Relaxed surfaces of P2GeMg (I-42d)

Miller indices refer to the conventional cell with roughly a = 5.7 Å, c = 10.5 Å. A slab's termination, or an adsorbate's site, needn't be the most stable one. Unless it was free, the lattice is the bulk crystal's, which may come from another functional.

A (110) slab (6 Ge, 6 Mg and 12 P atoms), relaxed in r2SCAN+rVV10:
24
Lattice="6.6681 0 0 -1.6958 6.4489 0 0 0 24.7457" pbc="T T F"
P -0.771 5.59 6.884
P 3.573 2.636 7.301
Mg 3.159 0.098 7.589
Ge 5.655 3.575 7.703
P 0.328 2.408 9.14
Mg -1.637 6.332 9.188
Ge 2.538 3.162 9.309
P 2.672 5.48 9.513
P 3.507 2.259 11.242
Mg -0.786 3.143 11.344
P -0.535 5.684 11.409
Ge 1.684 6.386 11.414
P 2.799 5.684 13.336
Ge -1.65 6.386 13.332
Mg 2.548 3.143 13.402
P 0.173 2.259 13.503
P -0.662 5.48 15.233
Ge -0.797 3.162 15.436
P 3.662 2.408 15.605
Mg 1.697 6.332 15.558
Ge 2.32 3.575 17.042
Mg 6.493 0.098 17.157
P 0.239 2.636 17.445
P 2.563 5.59 17.862

A (102) slab (12 Ge, 12 Mg and 24 P atoms), relaxed in r2SCAN+rVV10:
48
Lattice="5.7581 0 0 0 15.6258 0 0 0 24.2855" pbc="T T F"
P 1.453 4.252 6.89
P 1.099 0.107 7.007
P 1.673 7.93 7.071
P 1.353 11.611 7.317
Mg 2.562 2.041 7.547
Mg 2.588 13.836 7.595
Ge 2.562 5.917 7.752
Ge 2.621 9.818 7.897
Mg 0.12 3.889 9.063
Mg 0.085 7.776 9.105
Ge 0.151 15.613 9.063
P 4.432 9.852 9.223
Ge 0.032 11.773 9.239
P 4.529 13.701 9.215
P 4.427 1.81 9.269
P 4.25 5.849 9.3
P 1.5 15.584 11.004
Ge 2.981 1.752 11.118
P 1.696 3.713 11.092
Ge 2.964 5.66 11.244
P 1.516 7.491 11.211
P 1.321 11.566 11.181
Mg 2.967 13.518 11.22
Mg 2.923 9.601 11.299
Mg 0.044 3.566 12.986
Ge 0.085 7.507 13.041
P 4.2 1.601 13.104
P 4.395 5.676 13.075
Mg 0.088 15.274 13.065
P 4.575 9.454 13.194
Ge 0.102 11.415 13.168
P 4.379 13.209 13.282
Ge 2.911 1.394 15.047
P 1.371 7.318 14.986
P 1.548 11.357 15.016
P 1.553 3.314 15.062
P 1.65 15.092 15.071
Mg 2.964 5.391 15.18
Mg 2.999 9.278 15.222
Ge 3.03 13.179 15.222
Ge 5.5 3.349 16.388
Ge 5.441 7.249 16.533
Mg 5.441 11.125 16.739
Mg 5.467 14.956 16.69
P 4.232 1.556 16.969
P 4.553 5.237 17.215
P 3.978 13.059 17.278
P 4.332 8.915 17.396

A (001) slab (12 Ge, 12 Mg and 24 P atoms), relaxed in r2SCAN+rVV10:
48
Lattice="5.7581 0 0 0 11.5162 0 0 0 30.162" pbc="T T F"
P 0.933 5.175 7.065
P 4.891 6.477 7.115
Ge 2.901 5.8 8.426
Mg 5.608 8.405 8.549
Mg 0.259 3.3 8.552
Ge 2.142 10.88 8.753
P 1.671 1.44 9.617
P 4.07 4.266 9.792
P 1.714 7.276 9.831
P 4.13 10.123 9.761
Mg 0.014 5.764 11.024
Mg 0 0.03 11.07
Ge 2.903 2.807 11.127
Ge 2.961 8.653 11.171
P 1.437 4.114 12.389
P 1.483 9.947 12.435
P 4.345 1.568 12.468
P 4.384 7.363 12.457
Mg 2.898 5.727 13.706
Ge 0.018 2.879 13.767
Ge 0.066 8.64 13.756
Mg 2.912 11.512 13.815
P 1.313 1.468 15.102
P 4.498 4.319 15.081
P 1.313 7.169 15.06
P 4.56 10.077 15.081
Mg 2.912 8.641 16.347
Ge 0.018 5.758 16.395
Ge 0.066 11.513 16.406
Mg 2.898 2.91 16.456
P 4.384 1.274 17.705
P 4.345 7.069 17.694
P 1.483 10.207 17.727
P 1.437 4.523 17.773
Ge 2.903 5.83 19.035
Ge 2.961 11.5 18.991
Mg 0.014 2.873 19.138
Mg 0 8.607 19.092
P 1.714 1.361 20.331
P 4.07 4.371 20.37
P 4.13 10.031 20.401
P 1.671 7.197 20.545
Ge 2.142 9.274 21.409
Mg 5.608 0.232 21.613
Mg 0.259 5.337 21.61
Ge 2.901 2.837 21.736
P 4.891 2.16 23.047
P 0.933 3.463 23.097

A (103) slab (16 Ge, 16 Mg and 32 P atoms), relaxed in r2SCAN+rVV10 with the first 26 atoms held:
64
Lattice="5.7581 0 0 0 20.2471 0 0 0 26.3343" pbc="T T F"
P 4.319 7.277 11.005
P 1.44 17.401 11.005
Mg 0 9.343 11.29
Mg 2.879 19.466 11.29
P 1.265 1.136 11.665
P 4.144 11.259 11.665
Mg 2.879 3.053 12.041
Mg 0 13.176 12.041
P 1.44 5.118 12.325
P 4.319 15.242 12.325
Ge 2.879 6.886 12.792
Ge 0 17.01 12.792
P 1.614 8.803 13.167
P 4.493 18.927 13.167
Ge 0 0.596 13.543
Ge 2.879 10.72 13.543
P 4.319 2.364 14.009
P 1.44 12.488 14.009
Mg 0 4.43 14.293
Mg 2.879 14.553 14.293
P 4.144 6.347 14.669
P 1.265 16.47 14.669
Mg 0 8.264 15.044
Mg 2.879 18.387 15.044
P 1.44 0.206 15.329
P 4.319 10.329 15.329
P 5.238 7.687 7.493
P 4.332 11.778 7.847
P 1.317 2.025 7.943
Ge 5.625 9.882 8.191
P 3.964 16.068 8.406
Ge 2.198 20.164 8.36
Mg 2.429 4.145 8.539
P 0.965 6.382 8.548
Mg 5.427 14.033 8.536
Mg 3.052 7.782 8.926
Mg 5.544 17.862 9.142
P 4.318 20.124 9.219
P 1.717 9.864 9.431
Ge 5.678 1.72 9.753
Ge 2.936 11.802 9.757
P 4.42 3.686 10.102
P 1.632 13.694 10.1
Ge 2.968 15.644 10.42
Ge 5.75 5.567 10.556
Ge 2.871 1.916 15.778
Ge 0.089 12.086 15.914
P 1.541 3.796 16.232
P 4.511 14.036 16.234
Ge 2.799 5.763 16.581
Ge 0.057 15.928 16.577
P 4.596 17.866 16.903
P 1.439 7.606 17.116
Mg 2.665 9.868 17.192
Mg 0.173 19.948 17.408
P 3.844 1.101 17.786
Mg 5.308 3.338 17.796
Mg 2.548 13.696 17.798
P 1.085 11.662 17.928
Ge 5.077 7.565 17.974
Ge 2.745 17.848 18.143
P 4.196 5.458 18.392
P 1.453 15.952 18.487
P 2.359 20.043 18.842

A (116) slab (14 Ge, 14 Mg and 28 P atoms), relaxed in r2SCAN+rVV10 with the first 24 atoms held:
56
Lattice="8.1432 0 0 0 13.3074 0 0 0 24.4671" pbc="T T F"
Mg 2.036 1.275 10.391
Ge 6.107 1.275 10.391
Mg 0 7.928 10.391
Ge 4.072 7.928 10.391
P 1.912 3.78 10.746
P 0.123 10.434 10.746
P 6.231 3.554 10.844
P 3.948 10.208 10.844
Ge 0 4.191 12.007
Mg 4.072 4.191 12.007
Ge 2.036 10.845 12.007
Mg 6.107 10.845 12.007
P 5.984 0.043 12.362
P 4.195 6.697 12.362
P 8.02 6.47 12.46
P 2.159 13.124 12.46
Mg 0 0.454 13.623
Ge 4.072 0.454 13.623
Mg 2.036 7.107 13.623
Ge 6.107 7.107 13.623
P 0.123 2.959 13.978
P 1.912 9.613 13.978
P 3.948 2.733 14.076
P 6.231 9.387 14.076
P 0.181 4.796 7.252
P 1.854 11.449 7.252
P 3.907 4.475 7.462
P 6.272 11.129 7.462
Mg 7.703 2.44 7.552
Ge 4.935 2.53 7.614
Mg 2.476 9.094 7.552
Ge 5.244 9.183 7.614
Mg 6.209 5.104 8.609
Mg 3.97 11.758 8.609
Ge 1.94 4.915 8.674
Ge 0.096 11.569 8.674
P 8.032 0.576 9.237
P 4.187 0.945 9.164
P 2.147 7.229 9.237
P 5.992 7.599 9.164
Ge 1.969 3.206 15.271
Mg 6.113 3.41 15.267
Ge 0.066 9.86 15.271
Mg 4.066 10.063 15.267
P 1.933 5.502 15.722
P 5.811 5.961 15.707
P 0.103 12.155 15.722
P 4.368 12.614 15.707
Ge 6.479 0.064 16.353
Ge 3.7 6.717 16.353
Mg 2.125 0.028 16.634
Mg 8.054 6.681 16.634
P 7.122 2.047 17.241
P 3.057 8.701 17.241
P 1.179 2.217 17.319
P 0.857 8.871 17.319
